Relaxed structures: V5W4

In V5W4, every V atom was replaced by Ti, Mo or Ta. Each began in the structure of V5W4, and the atoms and the lattice relaxed within its symmetry.

V5W4 (P-3m1), relaxed in LDA (GPAW):
{"group": "P-3m1", "cell": {"a": 4.268, "c": 7.834}, "sites": [["V", "1a", 0, 0, 0], ["V", "2d", "1/3", "2/3", 0.2235], ["V", "2d", "1/3", "2/3", 0.5553], ["W", "2c", 0, 0, 0.3343], ["W", "2d", "1/3", "2/3", 0.8882]]}

V5W4 (P-3m1), relaxed in mBEEF (VASP):
{"group": "P-3m1", "cell": {"a": 4.299, "c": 7.891}, "sites": [["V", "1a", 0, 0, 0], ["V", "2d", "1/3", "2/3", 0.2221], ["V", "2d", "1/3", "2/3", 0.5547], ["W", "2c", 0, 0, 0.3344], ["W", "2d", "1/3", "2/3", 0.888]]}

V5W4 (P-3m1), relaxed in r2SCAN+SOC (our DFT code):
{"group": "P-3m1", "cell": {"a": 4.329, "c": 7.939}, "sites": [["V", "1a", 0, 0, 0], ["V", "2d", "1/3", "2/3", 0.2234], ["V", "2d", "1/3", "2/3", 0.5555], ["W", "2c", 0, 0, 0.3343], ["W", "2d", "1/3", "2/3", 0.8882]]}

V5W4 (P-3m1), relaxed in HISS (our DFT code):
{"group": "P-3m1", "cell": {"a": 4.351, "c": 7.743}, "sites": [["V", "1a", 0, 0, 0], ["V", "2d", "1/3", "2/3", 0.2269], ["V", "2d", "1/3", "2/3", 0.5534], ["W", "2c", 0, 0, 0.3337], ["W", "2d", "1/3", "2/3", 0.8862]]}

V5W4 (P-3m1), relaxed in AM05 (SIESTA):
{"group": "P-3m1", "cell": {"a": 4.312, "c": 7.917}, "sites": [["V", "1a", 0, 0, 0], ["V", "2d", "1/3", "2/3", 0.2234], ["V", "2d", "1/3", "2/3", 0.5555], ["W", "2c", 0, 0, 0.3343], ["W", "2d", "1/3", "2/3", 0.8882]]}

Ti5W4 (P-3m1), relaxed in r2SCAN+SOC (our DFT code):
{"group": "P-3m1", "cell": {"a": 4.575, "c": 8.04}, "sites": [["Ti", "1a", 0, 0, 0], ["Ti", "2d", "1/3", "2/3", 0.2167], ["Ti", "2d", "1/3", "2/3", 0.5757], ["W", "2c", 0, 0, 0.3432], ["W", "2d", "1/3", "2/3", 0.898]]}

Ti5W4 (P-3m1), relaxed in HSE06 (our DFT code):
{"group": "P-3m1", "cell": {"a": 4.588, "c": 8.007}, "sites": [["Ti", "1a", 0, 0, 0], ["Ti", "2d", "1/3", "2/3", 0.2171], ["Ti", "2d", "1/3", "2/3", 0.5814], ["W", "2c", 0, 0, 0.3443], ["W", "2d", "1/3", "2/3", 0.9036]]}

Ti5W4 (P-3m1), relaxed in HISS (our DFT code):
{"group": "P-3m1", "cell": {"a": 4.591, "c": 7.985}, "sites": [["Ti", "1a", 0, 0, 0], ["Ti", "2d", "1/3", "2/3", 0.2181], ["Ti", "2d", "1/3", "2/3", 0.5815], ["W", "2c", 0, 0, 0.3447], ["W", "2d", "1/3", "2/3", 0.9059]]}

Mo5W4 (P-3m1), relaxed in r2SCAN+SOC (our DFT code):
{"group": "P-3m1", "cell": {"a": 4.472, "c": 8.187}, "sites": [["Mo", "1a", 0, 0, 0], ["Mo", "2d", "1/3", "2/3", 0.222], ["Mo", "2d", "1/3", "2/3", 0.5554], ["W", "2c", 0, 0, 0.3334], ["W", "2d", "1/3", "2/3", 0.8885]]}

Mo5W4 (P-3m1), relaxed in HSE06 (our DFT code):
{"group": "P-3m1", "cell": {"a": 4.453, "c": 8.171}, "sites": [["Mo", "1a", 0, 0, 0], ["Mo", "2d", "1/3", "2/3", 0.2222], ["Mo", "2d", "1/3", "2/3", 0.555], ["W", "2c", 0, 0, 0.3331], ["W", "2d", "1/3", "2/3", 0.8884]]}

Mo5W4 (P-3m1), relaxed in HISS (our DFT code):
{"group": "P-3m1", "cell": {"a": 4.45, "c": 8.139}, "sites": [["Mo", "1a", 0, 0, 0], ["Mo", "2d", "1/3", "2/3", 0.2225], ["Mo", "2d", "1/3", "2/3", 0.5543], ["W", "2c", 0, 0, 0.3326], ["W", "2d", "1/3", "2/3", 0.8885]]}

Ta5W4 (P-3m1), relaxed in LDA (GPAW):
{"group": "P-3m1", "cell": {"a": 4.518, "c": 8.271}, "sites": [["Ta", "1a", 0, 0, 0], ["Ta", "2d", "1/3", "2/3", 0.2187], ["Ta", "2d", "1/3", "2/3", 0.5622], ["W", "2c", 0, 0, 0.337], ["W", "2d", "1/3", "2/3", 0.8888]]}

Ta5W4 (P-3m1), relaxed in mBEEF (VASP):
{"group": "P-3m1", "cell": {"a": 4.529, "c": 8.277}, "sites": [["Ta", "1a", 0, 0, 0], ["Ta", "2d", "1/3", "2/3", 0.2185], ["Ta", "2d", "1/3", "2/3", 0.5629], ["W", "2c", 0, 0, 0.3373], ["W", "2d", "1/3", "2/3", 0.8888]]}

Ta5W4 (P-3m1), relaxed in r2SCAN+SOC (our DFT code):
{"group": "P-3m1", "cell": {"a": 4.586, "c": 8.37}, "sites": [["Ta", "1a", 0, 0, 0], ["Ta", "2d", "1/3", "2/3", 0.2187], ["Ta", "2d", "1/3", "2/3", 0.5635], ["W", "2c", 0, 0, 0.338], ["W", "2d", "1/3", "2/3", 0.8888]]}

Ta5W4 (P-3m1), relaxed in HSE06 (our DFT code):
{"group": "P-3m1", "cell": {"a": 4.599, "c": 8.319}, "sites": [["Ta", "1a", 0, 0, 0], ["Ta", "2d", "1/3", "2/3", 0.2183], ["Ta", "2d", "1/3", "2/3", 0.5646], ["W", "2c", 0, 0, 0.3396], ["W", "2d", "1/3", "2/3", 0.8885]]}

Ta5W4 (P-3m1), relaxed in HISS (our DFT code):
{"group": "P-3m1", "cell": {"a": 4.599, "c": 8.303}, "sites": [["Ta", "1a", 0, 0, 0], ["Ta", "2d", "1/3", "2/3", 0.2181], ["Ta", "2d", "1/3", "2/3", 0.5656], ["W", "2c", 0, 0, 0.3402], ["W", "2d", "1/3", "2/3", 0.8887]]}

Ta5W4 (P-3m1), relaxed in AM05 (SIESTA):
{"group": "P-3m1", "cell": {"a": 4.556, "c": 8.338}, "sites": [["Ta", "1a", 0, 0, 0], ["Ta", "2d", "1/3", "2/3", 0.2189], ["Ta", "2d", "1/3", "2/3", 0.5622], ["W", "2c", 0, 0, 0.337], ["W", "2d", "1/3", "2/3", 0.8889]]}

Ti5W4 (P-3m1), held on the lattice of V5W4, relaxed in r2SCAN (our DFT code):
{"group": "P-3m1", "cell": {"a": 4.331, "c": 7.939}, "sites": [["Ti", "1a", 0, 0, 0], ["Ti", "2d", "1/3", "2/3", 0.2224], ["Ti", "2d", "1/3", "2/3", 0.5678], ["W", "2c", 0, 0, 0.3402], ["W", "2d", "1/3", "2/3", 0.8954]]}

Ti5W4 (P-3m1), held on the lattice of V5W4, relaxed in PBEsol (our DFT code):
{"group": "P-3m1", "cell": {"a": 4.303, "c": 7.896}, "sites": [["Ti", "1a", 0, 0, 0], ["Ti", "2d", "1/3", "2/3", 0.2225], ["Ti", "2d", "1/3", "2/3", 0.5649], ["W", "2c", 0, 0, 0.3385], ["W", "2d", "1/3", "2/3", 0.8934]]}

Ti5W4 (P-3m1), held on the lattice of V5W4, relaxed in r2SCAN+SOC (our DFT code):
{"group": "P-3m1", "cell": {"a": 4.329, "c": 7.939}, "sites": [["Ti", "1a", 0, 0, 0], ["Ti", "2d", "1/3", "2/3", 0.2214], ["Ti", "2d", "1/3", "2/3", 0.5657], ["W", "2c", 0, 0, 0.3397], ["W", "2d", "1/3", "2/3", 0.8928]]}

Ti5W4 (P-3m1), held on the lattice of V5W4, relaxed in HSE06 (our DFT code):
{"group": "P-3m1", "cell": {"a": 4.347, "c": 7.806}, "sites": [["Ti", "1a", 0, 0, 0], ["Ti", "2d", "1/3", "2/3", 0.2213], ["Ti", "2d", "1/3", "2/3", 0.5732], ["W", "2c", 0, 0, 0.3414], ["W", "2d", "1/3", "2/3", 0.9009]]}

Ti5W4 (P-3m1), held on the lattice of V5W4, relaxed in HISS (our DFT code):
{"group": "P-3m1", "cell": {"a": 4.35, "c": 7.745}, "sites": [["Ti", "1a", 0, 0, 0], ["Ti", "2d", "1/3", "2/3", 0.2214], ["Ti", "2d", "1/3", "2/3", 0.5738], ["W", "2c", 0, 0, 0.3418], ["W", "2d", "1/3", "2/3", 0.9032]]}
